Relaxed crystal structures

V4Ni2P3 (Amm2), relaxed in r2SCAN:
{"group": "Amm2", "cell": {"a": 3.389, "b": 10.503, "c": 6.044}, "sites": [["V", "2a", 0, 0, 0], ["V", "2b", 0.5, 0, 0.3338], ["V", "4d", 0, 0.1984, 0.377], ["Ni", "4e", 0.5, 0.1305, 0.7073], ["P", "2a", 0, 0, 0.6036], ["P", "4e", 0.5, 0.1693, 0.0724]]}

La4Bi3 (I-43d), relaxed in r2SCAN:
{"group": "I-43d", "cell": {"a": 9.92}, "sites": [["La", "16c", 0.0701, 0.0701, 0.0701], ["Bi", "12a", 0.375, 0, 0.25]]}
